Relaxed crystal structures

Th3NiPt2Al3 (P-62m), relaxed in r2SCAN:
{"group": "P-62m", "cell": {"a": 7.269, "c": 4.111}, "sites": [["Th", "3f", 0.4132, 0, 0], ["Ni", "1a", 0, 0, 0], ["Pt", "2d", "1/3", "2/3", 0.5], ["Al", "3g", 0.7766, 0, 0.5]]}

Th3Ni2PtAl3 (P-62m), relaxed in r2SCAN:
{"group": "P-62m", "cell": {"a": 7.099, "c": 4.117}, "sites": [["Th", "3f", 0.4304, 0, 0], ["Pt", "1a", 0, 0, 0], ["Ni", "2d", "1/3", "2/3", 0.5], ["Al", "3g", 0.7674, 0, 0.5]]}

Th3IrPt2Al3 (P-62m), relaxed in r2SCAN:
{"group": "P-62m", "cell": {"a": 7.266, "c": 4.171}, "sites": [["Th", "3f", 0.4155, 0, 0], ["Ir", "1a", 0, 0, 0], ["Pt", "2d", "1/3", "2/3", 0.5], ["Al", "3g", 0.7745, 0, 0.5]]}

Th3RuPt2Al3 (P-62m), relaxed in r2SCAN:
{"group": "P-62m", "cell": {"a": 7.166, "c": 4.258}, "sites": [["Th", "3f", 0.413, 0, 0], ["Ru", "1a", 0, 0, 0], ["Pt", "2d", "1/3", "2/3", 0.5], ["Al", "3g", 0.775, 0, 0.5]]}

Th3Ru2PtAl3 (P-62m), relaxed in r2SCAN:
{"group": "P-62m", "cell": {"a": 7.153, "c": 4.158}, "sites": [["Th", "3f", 0.4274, 0, 0], ["Pt", "1a", 0, 0, 0], ["Ru", "2d", "1/3", "2/3", 0.5], ["Al", "3g", 0.7698, 0, 0.5]]}

Th3RuPt2Al3 (P-62c), relaxed in r2SCAN:
{"group": "P-62c", "cell": {"a": 7.252, "c": 8.274}, "sites": [["Th", "6g", 0.4237, 0, 0], ["Ru", "2c", "1/3", "2/3", 0.25], ["Pt", "2a", 0, 0, 0], ["Pt", "2d", "2/3", "1/3", 0.25], ["Al", "6h", 0.0062, 0.7731, 0.25]]}

Th3RuPt2Al3 (P-62m), relaxed in r2SCAN:
{"group": "P-62m", "cell": {"a": 7.229, "c": 8.322}, "sites": [["Th", "6i", 0.4242, 0, 0.2438], ["Pt", "2e", 0, 0, 0.2508], ["Ru", "2c", "1/3", "2/3", 0], ["Pt", "2d", "1/3", "2/3", 0.5], ["Al", "3f", 0.7706, 0, 0], ["Al", "3g", 0.7694, 0, 0.5]]}
